Relaxed surfaces of BiTlS2 (P63/mmc)

Miller indices refer to the conventional cell with roughly a = 4.1 Å, c = 15.0 Å. A slab's termination, or an adsorbate's site, needn't be the most stable one. Unless it was free, the lattice is the bulk crystal's, which may come from another functional.

A (0001) slab (4 Bi, 8 S and 4 Tl atoms), relaxed in r2SCAN:
16
Lattice="4.1046 0 0 0 7.1094 0 0 0 29.413" pbc="T T F"
Tl 2.052 1.154 7.561
S 0 2.295 9.351
S 2.052 6.017 9.425
Bi 0 7.105 10.933
Bi 2.052 3.548 10.991
S 0 4.67 12.503
S 2.052 1.285 12.566
Tl 0 2.362 14.648
Tl 2.052 5.917 14.765
S 0 4.839 16.847
S 2.052 1.115 16.91
Bi 0 7.103 18.422
Bi 2.052 3.551 18.48
S 0 2.463 19.988
S 2.052 5.85 20.062
Tl 0 4.709 21.852

A (0001) slab (2 Bi, 4 S and 2 Tl atoms), relaxed in r2SCAN with the first 3 atoms held:
8
Lattice="4.1046 0 0 -2.0523 3.5547 0 0 0 27.2476" pbc="T T F"
Tl 2.052 1.185 12.541
S 0 2.37 14.706
Bi 0 0 16.279
S 2.052 1.185 7.609
Bi 0 0 8.985
S 0 2.37 10.816
S 2.052 1.185 18.083
Tl 0 2.37 19.807

A (10-12) slab (8 Bi, 16 S and 8 Tl atoms), relaxed in r2SCAN:
32
Lattice="4.1046 0 0 0 16.557 0 0 0 27.5819" pbc="T T F"
S 0 11.279 7.317
Tl 0 8.47 8.205
S 2.052 5.735 8.601
Bi 2.052 11.993 8.868
Bi 0 4.031 8.986
S 2.052 1.816 9.444
Tl 0 16.226 9.512
S 2.052 9.757 10.232
S 0 12.995 10.921
Tl 2.052 6.698 11.501
S 0 4.275 11.561
Bi 2.052 2.185 12.062
Bi 0 10.665 12.19
S 0 0.378 12.412
Tl 2.052 14.256 12.726
S 0 8.002 13.687
S 2.052 11.375 13.895
Tl 0 5.121 14.855
S 2.052 2.442 15.17
Bi 2.052 8.712 15.392
Bi 0 0.635 15.52
S 2.052 15.102 16.021
Tl 0 12.679 16.081
S 2.052 6.382 16.661
S 0 9.62 17.35
S 0 1.004 18.138
Tl 2.052 3.151 18.07
Bi 2.052 15.346 18.596
Bi 0 7.384 18.714
S 0 13.642 18.981
Tl 2.052 10.907 19.377
S 2.052 8.098 20.265

A (10-13) slab (16 Bi, 32 S and 16 Tl atoms), relaxed in r2SCAN:
64
Lattice="8.2092 0 0 2.0523 18.3661 0 0 0 26.0364" pbc="T T F"
Bi 10.256 18.326 7.615
S 2.052 15.835 8.074
S 6.157 15.597 8.301
Tl 2.041 4.032 8.487
Tl 6.166 4.001 8.5
S 4.128 6.128 8.802
S 8.184 6.146 8.799
Bi 6.16 8.364 8.822
S 4.068 10.124 8.804
S 8.245 10.118 8.808
Bi 2.053 8.367 8.863
Tl 2.054 12.685 8.903
Tl 6.158 12.737 8.975
S 1.947 0.591 9.133
S 6.263 0.58 9.158
Bi 4.234 16.276 9.991
Bi 8.081 16.272 9.996
S 4.036 13.604 11.107
S 8.278 13.594 11.116
Tl 4.1 1.59 11.19
Tl 8.217 1.48 11.354
S 2.058 8.028 11.442
S 6.152 8.074 11.374
S 2.046 4.114 11.494
S 6.164 4.086 11.518
Bi 4.108 6.002 11.457
Bi 8.205 6.005 11.466
S 6.158 16.984 11.841
Tl 4.094 10.573 11.927
Tl 8.219 10.568 11.936
S 2.052 16.789 12.052
Bi 2.052 14.314 12.913
Bi 6.157 14.162 13.124
S 6.158 11.687 13.984
Tl 4.115 17.903 14.109
Tl 8.199 17.908 14.101
S 2.052 11.492 14.196
S 4.111 5.996 14.542
S 8.202 6.024 14.518
S 4.099 2.082 14.594
Bi 2.049 4.108 14.579
Bi 6.161 4.105 14.57
S 8.214 2.036 14.662
Tl 6.149 8.63 14.682
Tl 2.057 8.52 14.846
S 4.173 14.872 14.929
S 8.141 14.882 14.92
Bi 3.975 12.2 16.045
Bi 8.337 12.205 16.041
S 4.21 9.52 16.903
S 8.103 9.53 16.878
Tl 2.051 15.739 17.061
Tl 6.155 15.792 17.133
Bi 4.104 1.743 17.174
Bi 8.207 1.746 17.214
S 2.029 3.982 17.234
S 6.183 3.964 17.237
S 4.141 18.353 17.232
S 8.174 18.358 17.229
Tl 4.116 6.078 17.549
Tl 8.2 6.109 17.536
S 2.052 12.879 17.735
S 6.157 12.641 17.962
Bi 6.163 10.151 18.421
